Relaxed structures from a DFT study of H2S adsorbed on bare zinc-blende ZnS(110)

They can include metastable forms and reference structures, such as a clean host or a free molecule. Learned potentials proposed many of the starting structures, and made any amorphous part.

A slab (H2S31Zn30), relaxed in r2SCAN+rVV10 with the first 24 atoms held:
63
Lattice="11.3905 0 0 0 10.7391 0 0 0 25" pbc="T T F"
S 1.899 3.935 5
S 5.695 3.935 5.001
S 9.492 3.935 5
S 1.899 9.304 5
S 5.695 9.304 5.001
S 9.492 9.304 5
Zn 0 5.002 5.55
Zn 3.797 5.002 5.551
Zn 7.594 5.002 5.551
Zn 0 10.371 5.551
Zn 3.797 10.371 5.551
Zn 7.594 10.371 5.551
S 0 1.351 7.039
S 3.797 1.351 7.039
S 7.594 1.351 7.039
Zn 1.899 2.704 6.959
Zn 5.695 2.704 6.959
Zn 9.492 2.704 6.959
S 0 6.721 7.039
S 3.797 6.72 7.039
S 7.594 6.72 7.039
Zn 1.899 8.074 6.959
Zn 5.695 8.073 6.959
Zn 9.492 8.074 6.959
Zn 0.001 -0.001 8.934
S 1.897 4.006 8.93
S 5.697 4.008 8.927
S 9.492 4.003 8.936
Zn -0.001 5.371 8.933
Zn 3.795 5.367 8.926
Zn 7.596 5.371 8.932
S 1.896 9.375 8.926
S 5.698 9.375 8.928
S 9.493 9.373 8.933
Zn 3.797 10.731 8.943
Zn 7.595 10.737 8.934
S 0.004 1.347 10.834
S 3.796 1.332 10.828
S 7.592 1.351 10.832
S 0.01 6.723 10.825
S 3.796 6.733 10.809
S 7.585 6.731 10.822
Zn 1.915 2.688 10.884
Zn 5.677 2.685 10.872
Zn 9.495 2.694 10.901
Zn 1.911 8.103 10.91
Zn 5.679 8.105 10.914
Zn 9.496 8.069 10.904
Zn 0.002 5.003 12.301
Zn 3.782 5.024 12.283
Zn 7.625 5.016 12.296
Zn 0.009 10.357 12.32
Zn 7.587 10.355 12.309
Zn 3.785 10.581 12.608
S 5.696 3.962 12.827
S 1.906 3.93 12.853
S 9.499 3.929 12.867
S 1.903 9.299 12.862
S 5.685 9.314 12.862
S 9.491 9.302 12.861
H 4.581 2.284 14.111
S 3.758 1.321 14.614
H 4.779 0.662 15.194
